Relaxed structures: P63/mmc Mo2GaC(0001) on P63/mmc Ru(0001)

3 cells of Mo2GaC(0001) on 4 of Ru(0001), with [01-10] along [11-20]; the film is strained by +2.3% and +2.3% in the plane and −3.1% along its normal. The learned potential PET-MAD placed the film on the substrate, for up to three pairs of terminations. DFT then relaxed up to 6 Å on each side of the interface, with the rest of the substrate held and the rest of the film rigid, and the same atoms of each slab alone.

The interface (6 C, 6 Ga, 12 Mo and 24 Ru atoms), relaxed in r2SCAN+rVV10:
48
Lattice="5.3983 0 0 -2.6992 4.6751 0 0 0 38.4" pbc="T T F"
Ru 0.001 1.557 7.47
Ru 2.7 1.557 7.47
Ru -1.349 3.895 7.47
Ru 1.35 3.895 7.47
Ru 1.35 0.779 9.522
Ru 4.049 0.779 9.522
Ru 0 3.117 9.522
Ru 2.699 3.117 9.522
Ru -0.001 1.557 11.673
Ru 2.699 1.557 11.673
Ru -1.35 3.895 11.673
Ru 1.349 3.895 11.673
Ru 1.334 0.78 13.798
Ru 4.039 0.783 13.819
Ru -0.007 3.121 13.797
Ru 2.697 3.115 13.799
Ru 2.677 1.54 15.915
Ru -0.007 1.583 15.913
Ru -1.348 3.895 15.928
Ru 1.371 3.89 15.913
Ru 1.249 0.745 18.034
Ru 4.046 0.79 18.028
Ru 2.77 3.057 18.031
Ru 0.01 3.208 18.029
Mo 2.286 0.801 20.286
Mo -0.471 2.317 20.295
Mo 2.192 3.956 20.279
C 1.345 2.356 21.384
C -1.367 3.916 21.361
C 4.039 0.802 21.52
Mo 0.447 0.798 22.57
Mo 3.135 2.366 22.567
Mo 0.435 3.912 22.571
Ga 2.238 0.797 24.612
Ga -0.461 2.356 24.612
Ga 2.238 3.914 24.612
Mo 0.439 0.798 26.637
Mo 3.138 2.357 26.637
Mo 0.439 3.915 26.637
C 4.036 0.798 27.777
C 1.337 2.356 27.777
C -1.362 3.915 27.777
Mo 2.238 0.798 28.905
Mo -0.461 2.357 28.905
Mo 2.238 3.915 28.905
Ga 0.45 0.802 30.958
Ga 3.149 2.36 30.958
Ga 0.45 3.919 30.958

The strained slab of P63/mmc Mo2GaC(0001) alone (6 C, 6 Ga and 12 Mo atoms), relaxed in r2SCAN+rVV10:
24
Lattice="5.3983 0 0 -2.6992 4.6751 0 0 0 24" pbc="T T F"
Mo 2.259 0.789 6.69
Mo -0.44 2.347 6.69
Mo 2.259 3.906 6.69
C 4.062 0.794 7.748
C 1.363 2.353 7.748
C -1.336 3.911 7.748
Mo 0.467 0.8 8.921
Mo 3.166 2.358 8.92
Mo 0.467 3.917 8.92
Ga 2.263 0.795 10.946
Ga -0.436 2.353 10.946
Ga 2.263 3.912 10.946
Mo 0.464 0.796 12.971
Mo 3.163 2.354 12.971
Mo 0.464 3.913 12.971
C 4.061 0.796 14.111
C 1.362 2.354 14.111
C -1.337 3.913 14.111
Mo 2.263 0.796 15.239
Mo -0.436 2.354 15.239
Mo 2.263 3.913 15.239
Ga 0.475 0.8 17.292
Ga 3.174 2.358 17.292
Ga 0.475 3.916 17.292
